Relaxed surfaces of Ba15KNpW7O40 (Cm)

Miller indices refer to the conventional cell with roughly a = 15.0 Å, b = 11.5 Å, c = 11.6 Å, beta = 90.0°. A slab's termination, or an adsorbate's site, needn't be the most stable one. Unless it was free, the lattice is the bulk crystal's, which may come from another functional.

A (001) slab (15 Ba, 1 K, 1 Np, 40 O and 7 W atoms), relaxed in r2SCAN with the first 28 atoms held:
64
Lattice="9.418 0 0 -2.3299 9.1253 0 0 0 26.5622" pbc="T T F"
W 2.832 1.486 11.13
W 6.349 6.014 11.13
Ba -0.102 3.798 11.34
O 1.941 5.808 11.344
Ba 3.383 8.284 11.34
O 7.84 1.225 11.433
O 4.521 1.904 11.724
O 6.361 4.274 11.724
O -1.379 6.434 11.694
O 0.513 8.87 11.694
O 1.924 2.181 12.603
O 5.451 6.721 12.603
Ba 3.641 4.487 12.842
Ba -2.135 8.974 12.797
Ba 6.657 2.144 13.646
K 0.773 6.715 13.572
O -0.945 4.328 13.939
O 2.661 8.971 13.939
O -0.014 1.887 14.856
O 1.658 4.08 14.882
O 3.545 6.509 14.882
O 5.256 8.672 14.856
Ba 2.939 1.446 15.093
O 4.922 3.492 15.06
Ba 6.414 5.92 15.093
O -1.023 8.11 15.063
W -0.029 3.62 15.38
W 3.573 8.258 15.38
Ba 1.5 2.475 8.094
Ba 5.061 7.06 8.094
O 9.356 0.048 8.174
O 3.515 4.585 8.158
O 0.849 4.931 8.989
O 2.52 7.082 8.989
O 6.714 0.384 9.066
O 8.377 2.525 9.066
O 3.313 1.111 9.333
O 6.832 5.641 9.333
Ba 5.507 3.038 9.437
Ba -0.364 7.598 9.464
W 8.407 0.785 9.625
W 2.531 5.35 9.572
O 0.886 1.156 10.396
O 2.634 3.428 10.389
O 4.418 5.725 10.389
O 6.187 7.981 10.396
O 5.665 1.126 16.123
O 7.399 3.358 16.123
O -0.315 5.633 16.156
O 1.552 8.037 16.156
W 5.543 3.01 16.856
Np -0.306 7.553 16.851
Ba 8.506 0.708 17.13
Ba 2.724 5.2 17.075
O 0.364 3.352 17.215
O 3.93 7.943 17.215
O 3.831 2.629 17.422
O 5.489 4.763 17.422
O 1.911 0.293 17.514
O 7.277 7.201 17.514
O 6.434 2.318 18.386
Ba 4.529 0.263 18.456
Ba 7.953 4.672 18.456
O 0.611 6.841 18.479

A (201) slab (30 Ba, 2 K, 2 Np, 80 O and 14 W atoms), relaxed in r2SCAN with the first 54 atoms held:
128
Lattice="11.5547 0 0 -5.7774 13.7308 0 0 0 27.5447" pbc="T T F"
W -2.936 11.143 11.446
W 2.936 11.143 11.446
O 0 0.865 11.702
O 5.777 0.983 11.707
O 2.868 3.721 11.814
O 8.687 3.721 11.814
Ba 2.812 1.029 11.885
Ba 8.742 1.029 11.885
O -2.875 7.496 11.989
O 2.875 7.496 11.989
Ba 0 3.629 12.141
Ba 5.777 7.624 12.149
Ba 0 7.729 12.069
O 4.296 10.121 12.068
O 7.259 10.121 12.068
O -1.538 10.156 12.061
O 1.538 10.156 12.061
Ba 5.777 3.662 12.156
W 2.867 5.638 12.156
W 8.688 5.638 12.156
O -2.894 12.361 12.942
O 2.894 12.361 12.942
Ba 5.777 12.106 13.249
Ba 0 11.97 13.34
O 4.235 5.532 13.368
O 7.32 5.532 13.368
O -1.5 5.557 13.383
O 1.5 5.557 13.383
O 4.392 1.811 14.161
O 7.163 1.811 14.161
O 1.376 1.892 14.178
O 10.179 1.892 14.178
Ba -2.832 8.916 14.387
Ba 2.832 8.916 14.387
O 0 8.72 14.631
O 5.777 8.772 14.557
W 5.777 1.733 15.359
W 0 1.78 15.388
Ba 2.937 3.817 15.387
Ba 8.618 3.817 15.387
Ba -2.9 13.421 15.45
Ba 2.9 13.421 15.45
O -4.327 10.986 15.534
O 4.327 10.986 15.534
O 5.777 13.651 15.532
O -1.373 10.885 15.604
O 1.373 10.885 15.604
O 0 13.6 15.554
O 5.777 3.615 15.709
Ba 0 6.344 15.717
K 5.777 6.289 15.666
O 0 3.672 15.784
O 2.838 6.539 15.955
O 8.717 6.539 15.955
O -1.413 5.781 7.96
O 1.413 5.781 7.96
O 4.372 5.856 7.981
O 7.183 5.856 7.981
O 0 12.862 8.289
Ba -2.975 12.903 8.38
Ba 2.975 12.903 8.38
O 5.777 12.713 8.47
Ba 2.909 3.764 9.074
Ba 8.646 3.764 9.074
W 0 5.729 9.061
W 5.777 5.774 9.089
Ba -2.85 7.62 9.273
Ba 2.85 7.62 9.273
O 1.416 1.177 9.366
O 4.214 1.217 9.35
O 7.34 1.217 9.35
O 10.139 1.177 9.366
O 0 3.927 9.442
O 5.777 3.965 9.418
O 0 7.653 9.474
O 5.777 7.731 9.519
K 0 10.352 9.594
Ba 5.777 10.385 9.66
O -2.955 10.498 9.657
O 2.955 10.498 9.657
W 0 0.225 9.941
Np 5.777 0.133 9.955
O -1.475 5.732 10.676
O 1.475 5.732 10.676
O 4.299 5.746 10.684
O 7.256 5.746 10.684
O -4.326 12.508 10.712
O -1.495 12.535 10.66
O 1.495 12.535 10.66
O 4.326 12.508 10.712
W 0 9.82 16.216
Np 5.777 9.822 16.237
O 1.42 1.627 16.88
O 4.354 1.617 16.87
O 7.201 1.617 16.87
O 10.135 1.627 16.88
O -1.381 8.533 16.969
O 1.381 8.533 16.969
O 4.323 8.584 16.951
O 7.232 8.584 16.951
W -2.854 7.048 17.734
W 2.854 7.048 17.734
O 0 10.588 18.019
Ba -2.803 10.717 17.999
Ba 2.803 10.717 17.999
O 2.894 3.434 18.127
O 8.661 3.434 18.127
O 5.777 10.661 18.107
O -2.882 13.364 18.076
O 2.882 13.364 18.076
O -1.436 6.114 18.317
O 1.436 6.114 18.317
O 4.302 6.142 18.292
O 7.252 6.142 18.292
Ba 0 13.506 18.255
Ba 5.777 13.511 18.271
Ba 5.777 3.6 18.419
W 2.897 1.629 18.452
W 8.657 1.629 18.452
Ba 0 3.567 18.499
O -2.894 8.341 19.14
O 2.894 8.341 19.14
Ba 0 8.146 19.25
Ba 5.777 8.039 19.285
O 1.495 1.545 19.573
O 10.059 1.545 19.573
O 4.301 1.553 19.565
O 7.254 1.553 19.565

A (20-1) slab (30 Ba, 2 K, 2 Np, 80 O and 14 W atoms), relaxed in r2SCAN with the first 53 atoms held:
128
Lattice="11.5547 0 0 5.7774 13.7598 0 0 0 27.6474" pbc="T T F"
O 5.777 11.768 11.722
O 8.66 8.876 11.823
O 14.449 8.876 11.823
O 11.555 11.767 11.778
O 4.277 2.423 11.949
O 7.278 2.423 11.949
Ba 8.655 11.597 11.897
Ba 14.455 11.597 11.897
O 1.542 2.399 11.966
O 10.013 2.399 11.966
O 2.94 5.171 12.121
O 8.615 5.171 12.121
K 11.555 4.804 12.23
Ba 5.777 4.873 12.201
Ba 5.777 9.05 12.182
W 8.619 7.009 12.311
W 14.491 7.009 12.311
Ba 11.555 9.076 12.344
O 2.91 0.234 12.97
O 8.645 0.234 12.97
Ba 5.777 0.493 13.19
Ba 11.555 0.521 13.165
O 4.296 7.152 13.499
O 7.259 7.152 13.499
O 10.017 7.161 13.464
O 13.093 7.161 13.464
O 7.228 10.665 14.148
O 15.882 10.665 14.148
O 10.182 10.687 14.269
O 12.928 10.687 14.269
Ba 2.841 3.525 14.364
Ba 8.714 3.525 14.364
O 11.555 3.735 14.68
O 5.777 3.827 14.66
O 5.777 12.762 15.418
Np 5.777 10.818 15.52
W 11.555 10.838 15.488
O 11.555 12.708 15.523
Ba 8.742 12.943 15.45
Ba 14.367 12.943 15.45
O 4.401 1.628 15.614
O 7.154 1.628 15.614
Ba 8.722 8.764 15.557
Ba 14.387 8.764 15.557
O 1.385 1.579 15.681
O 10.169 1.579 15.681
Ba 11.555 6.162 15.677
Ba 5.777 6.191 15.805
O 5.777 8.858 15.759
O 11.555 8.905 15.836
O 2.875 5.992 15.855
O 8.68 5.992 15.855
W 5.777 2.682 16.218
O 10.056 6.742 8.028
O 13.053 6.742 8.028
O 4.374 6.666 8.087
O 7.181 6.666 8.087
Ba 8.682 13.334 8.407
Ba 14.427 13.334 8.407
O 5.777 13.539 8.485
O 11.555 13.5 8.49
Ba 8.582 8.794 9.105
Ba 14.527 8.794 9.105
W 5.777 6.794 9.195
Np 11.555 6.781 9.27
O 11.555 4.711 9.414
Ba 2.941 4.892 9.442
Ba 8.614 4.892 9.442
O 5.777 8.623 9.413
O 11.555 8.726 9.358
O 7.204 11.343 9.393
O 10.118 11.34 9.446
O 12.991 11.34 9.446
O 15.906 11.343 9.393
O 2.91 2.006 9.566
O 8.645 2.006 9.566
Ba 5.777 2.117 9.618
O 5.777 4.802 9.607
Ba 11.555 2.137 9.668
W 5.777 12.311 9.929
W 11.555 12.298 9.971
O 1.498 0.007 10.683
O 4.312 0.01 10.693
O 7.242 0.01 10.693
O 10.056 0.007 10.683
O 10.056 6.859 10.723
O 13.053 6.859 10.723
O 4.339 6.859 10.779
O 7.216 6.859 10.779
W 2.906 1.33 11.385
W 8.648 1.33 11.385
W 11.555 2.656 16.239
O 4.369 3.992 16.948
O 7.186 3.992 16.948
O 10.154 3.987 16.945
O 12.955 3.987 16.945
O 7.254 11.05 16.917
O 15.855 11.05 16.917
O 10.173 11.007 16.96
O 12.936 11.007 16.96
W 2.871 5.466 17.659
W 8.683 5.466 17.659
Ba 2.89 1.922 17.993
Ba 8.665 1.922 17.993
O 5.777 1.984 18.025
O 11.555 1.982 18.077
O 8.694 12.992 18.096
O 14.415 12.992 18.096
O 4.294 6.428 18.186
O 7.26 6.428 18.186
O 10.106 6.456 18.172
O 13.004 6.456 18.172
O 8.732 9.262 18.25
O 14.377 9.262 18.25
Ba 11.555 12.922 18.296
Ba 5.777 12.901 18.426
Ba 11.555 9.026 18.566
W 8.71 11.049 18.597
W 14.399 11.049 18.597
K 5.777 8.952 18.79
O 2.865 4.267 19.142
O 8.69 4.267 19.142
Ba 5.777 4.473 19.202
Ba 11.555 4.453 19.208
O 7.292 11.188 19.665
O 10.111 11.156 19.696
O 12.999 11.156 19.696
O 15.817 11.188 19.665
